Crystal record: Zr4C2SO (R-3m)

Zr4C2SO was built from Zr4C2NO (R-3m; itself a constructed crystal) by replacing N by S.

Method
We optimised the atoms and lattice with plane-wave r2SCAN in VASP, keeping the symmetry. For comparison we relaxed it with PBEsol (Quantum ESPRESSO), the machine-learned potential SevenNet-l3i5 and SG4 (VASP).

Computing times, on virtual CPUs of a shared Intel Xeon server
Method | k-points | One run
r2SCAN (VASP) | 12×12×12 | not given
PBEsol (Quantum ESPRESSO) | 12×12×12 | 1.9 min on 8 CPUs
SG4 (VASP) | 12×12×12 | not given
SevenNet-l3i5 | n/a | under 1 s on 1 CPU
One run is the wall time to compute the 8-atom cell from scratch, at fixed geometry with those k-points, plus any analysis of its bands, orbitals and charges, which differs between methods.

The formation energy's elemental references include diamond-cubic C and the S8 molecule. SG4 is a GGA for solids, built on the semiclassical atom's expansion to fourth order. The density of states is a broadened average over interpolated bands, and can be 20% or more from the value at the Fermi level itself.

Properties
Property | Method and value
Formation energy (eV/atom) | r2SCAN gives −1.758, PBEsol gives −1.654, SevenNet-l3i5 gives −1.530
Volume per atom (Å³) | r2SCAN gives 14.11, PBEsol gives 13.69, SevenNet-l3i5 gives 14.33, SG4 gives 13.67
Bulk modulus (GPa) | SevenNet-l3i5 gives 196
Density of states at E_F (states/eV per atom) | r2SCAN gives 0.25, PBEsol gives 0.27, SG4 gives 0.27

It has no band gap in r2SCAN, and the states at the Fermi level are mainly Zr d.

Stability
At 0 K, SevenNet-l3i5 finds no imaginary vibration in a supercell of 32 atoms.

Structure
The crystal is trigonal (R-3m). Its primitive cell in extended XYZ format, in Å:
8
Lattice="-3.3663 0 0 1.6831 -2.9153 0 1.6831 0.9718 11.5024" pbc="T T T"
C 0 0 8.849
C 0 -1.944 2.653
S 1.683 -0.972 5.751
O 0 0 0
Zr 0 0 3.886
Zr 0 -1.944 7.617
Zr -1.683 -0.972 1.436
Zr 1.683 -0.972 10.066